Relaxed structures from a DFT study of an adatom of Na on free-standing monolayer 2H-WSe2

They can include metastable forms and reference structures, such as a clean host or a free molecule. Learned potentials proposed many of the starting structures, and made any amorphous part.

A slab (NaSe162W81, charge -1), relaxed in r2SCAN+rVV10:
244
Lattice="29.6926 0 0 -14.8463 25.7145 0 0 0 19" pbc="T T F"
Se 13.163 24.741 6.665
Se 3.326 1.92 6.846
Se 6.606 1.906 6.848
Se 9.901 1.904 6.837
Se 13.199 1.903 6.831
Se 16.498 1.902 6.831
Se 19.797 1.901 6.837
Se 23.09 1.904 6.838
Se -1.645 4.731 6.849
Se 24.755 4.744 6.846
Se 1.648 4.759 6.836
Se 4.953 4.768 6.848
Se 8.25 4.763 6.838
Se 11.549 4.762 6.832
Se 14.85 4.761 6.83
Se 18.15 4.76 6.832
Se 21.45 4.758 6.838
Se -3.295 7.603 6.841
Se -0.001 7.603 6.847
Se 3.299 7.613 6.842
Se 6.599 7.622 6.835
Se 9.899 7.62 6.831
Se 13.199 7.62 6.828
Se 16.5 7.619 6.828
Se 19.8 7.617 6.831
Se 23.1 7.608 6.836
Se -4.947 10.468 6.832
Se -1.649 10.467 6.833
Se 1.648 10.47 6.833
Se 4.947 10.476 6.831
Se 8.248 10.478 6.828
Se 11.548 10.479 6.827
Se 14.849 10.479 6.827
Se 18.148 10.477 6.827
Se 21.448 10.473 6.829
Se -6.599 13.333 6.828
Se -3.3 13.329 6.827
Se -0.002 13.329 6.828
Se 3.297 13.332 6.827
Se 6.597 13.335 6.827
Se 9.897 13.337 6.827
Se 13.197 13.339 6.828
Se 16.497 13.338 6.828
Se 19.795 13.337 6.828
Se -8.253 16.196 6.83
Se -4.952 16.191 6.827
Se -1.652 16.189 6.825
Se 1.648 16.189 6.825
Se 4.948 16.192 6.827
Se 8.248 16.195 6.829
Se 11.545 16.195 6.833
Se 14.846 16.197 6.834
Se 18.14 16.201 6.833
Se -3.304 19.049 6.828
Se -0.002 19.047 6.826
Se 3.299 19.048 6.827
Se 13.194 19.047 6.835
Se -9.908 19.06 6.839
Se -6.605 19.053 6.832
Se 6.601 19.052 6.833
Se 9.895 19.055 6.831
Se 16.486 19.067 6.844
Se -11.57 21.925 6.847
Se -8.261 21.913 6.846
Se -4.955 21.907 6.833
Se -1.652 21.904 6.829
Se 1.65 21.904 6.829
Se 4.953 21.906 6.834
Se 8.258 21.912 6.836
Se -9.9 24.763 6.835
Se -6.603 24.765 6.843
Se -3.3 24.761 6.833
Se 0.001 24.761 6.83
Se 3.303 24.761 6.832
Se 6.601 24.757 6.833
Se 0.022 1.85 6.915
Se 26.395 1.87 6.869
Se 11.573 21.919 6.878
Se 14.818 21.926 6.867
Se -13.234 24.809 6.916
Se 9.922 24.781 6.881
W 3.368 0.049 8.523
W 9.903 -0.001 8.502
W 13.199 -0.002 8.496
W 23.062 0.019 8.511
W 24.717 2.847 8.517
W 1.727 2.891 8.523
W 4.966 2.867 8.517
W 8.26 2.86 8.506
W 11.553 2.857 8.498
W 14.849 2.856 8.495
W 18.145 2.855 8.497
W 21.442 2.855 8.505
W 28.032 2.85 8.526
W -3.29 5.702 8.512
W 0.001 5.698 8.516
W 3.29 5.713 8.512
W 6.607 5.723 8.505
W 9.902 5.717 8.498
W 13.201 5.716 8.494
W 16.499 5.714 8.494
W 19.797 5.715 8.498
W 23.101 5.707 8.505
W -4.947 8.566 8.5
W -1.651 8.567 8.503
W 1.65 8.571 8.503
W 4.951 8.576 8.5
W 8.251 8.577 8.496
W 11.55 8.574 8.492
W 14.849 8.573 8.491
W 18.149 8.573 8.492
W 21.448 8.57 8.496
W -6.597 11.428 8.493
W -3.299 11.426 8.495
W -0.001 11.426 8.495
W 3.297 11.43 8.494
W 6.598 11.431 8.493
W 9.898 11.432 8.491
W 13.198 11.432 8.491
W 16.498 11.431 8.491
W 19.797 11.43 8.492
W -8.248 14.288 8.492
W -4.949 14.285 8.491
W -1.651 14.285 8.491
W 1.647 14.285 8.491
W 4.946 14.287 8.491
W 8.246 14.288 8.492
W 11.546 14.287 8.493
W 14.847 14.288 8.494
W 18.146 14.29 8.493
W -9.901 17.148 8.498
W -6.6 17.145 8.494
W -3.301 17.142 8.491
W -0.003 17.142 8.489
W 3.296 17.143 8.49
W 6.596 17.143 8.493
W 9.892 17.149 8.497
W 13.194 17.143 8.501
W 16.493 17.152 8.501
W -11.553 20.014 8.51
W -8.252 20.001 8.502
W -4.951 20 8.495
W -1.651 19.999 8.492
W 1.648 19.998 8.491
W 4.946 19.998 8.495
W 8.247 20.006 8.501
W 11.548 19.966 8.508
W 14.824 19.984 8.514
W -9.911 22.866 8.515
W -6.598 22.859 8.504
W -3.299 22.855 8.496
W -0.001 22.854 8.493
W 3.298 22.855 8.496
W 6.602 22.854 8.503
W 9.89 22.853 8.515
W 16.486 22.85 8.524
W 13.202 23.009 8.526
W 11.686 25.643 8.527
W 14.609 25.578 8.537
W -8.253 25.707 8.512
W 1.65 25.711 8.496
W 4.951 25.707 8.501
Se 0.023 1.882 10.144
Se -13.206 24.793 10.143
Se 3.338 1.927 10.198
Se 6.618 1.907 10.175
Se 9.909 1.904 10.166
Se 13.202 1.903 10.161
Se 16.496 1.902 10.16
Se 19.79 1.901 10.165
Se 23.078 1.906 10.184
Se 26.383 1.883 10.185
Se -1.65 4.75 10.186
Se 1.652 4.775 10.199
Se 4.961 4.778 10.175
Se 8.257 4.767 10.167
Se 11.553 4.764 10.16
Se 14.85 4.763 10.158
Se 18.146 4.762 10.16
Se 21.443 4.763 10.167
Se 24.747 4.754 10.176
Se -3.298 7.615 10.169
Se -0.001 7.617 10.168
Se 3.302 7.625 10.168
Se 6.603 7.63 10.165
Se 9.902 7.624 10.159
Se 13.201 7.622 10.157
Se 16.498 7.621 10.156
Se 19.796 7.621 10.159
Se 23.096 7.616 10.164
Se -4.948 10.475 10.159
Se -1.65 10.476 10.162
Se 1.649 10.479 10.162
Se 4.949 10.483 10.16
Se 8.249 10.482 10.158
Se 11.549 10.48 10.155
Se 14.848 10.479 10.155
Se 18.148 10.478 10.156
Se 21.446 10.477 10.157
Se -6.598 13.334 10.156
Se -3.3 13.333 10.156
Se -0.002 13.334 10.156
Se 3.297 13.336 10.156
Se 6.596 13.337 10.156
Se 9.896 13.336 10.156
Se 13.197 13.335 10.157
Se 16.498 13.335 10.157
Se 19.796 13.335 10.156
Se -8.249 16.192 10.158
Se -4.95 16.19 10.156
Se -1.651 16.19 10.154
Se 1.647 16.19 10.154
Se 4.946 16.191 10.156
Se 8.244 16.191 10.158
Se 11.542 16.188 10.16
Se 14.845 16.189 10.163
Se 18.143 16.194 10.161
Se -6.599 19.047 10.161
Se -3.3 19.046 10.156
Se -0.002 19.045 10.155
Se 3.296 19.045 10.157
Se 6.595 19.047 10.16
Se 9.888 19.045 10.173
Se 13.19 19.034 10.18
Se -9.901 19.05 10.167
Se 16.491 19.054 10.173
Se -11.557 21.91 10.185
Se -8.25 21.905 10.167
Se -4.948 21.903 10.163
Se -1.649 21.901 10.158
Se 1.648 21.901 10.158
Se 4.946 21.901 10.161
Se 8.247 21.904 10.176
Se 11.559 21.903 10.156
Se 14.824 21.907 10.183
Se -9.884 24.757 10.199
Se -6.592 24.762 10.169
Se -3.294 24.758 10.163
Se 0.001 24.758 10.159
Se 3.297 24.758 10.162
Se 6.591 24.754 10.177
Se 9.902 24.775 10.156
Se 13.136 24.724 10.407
Na 0.076 0.04 12.335
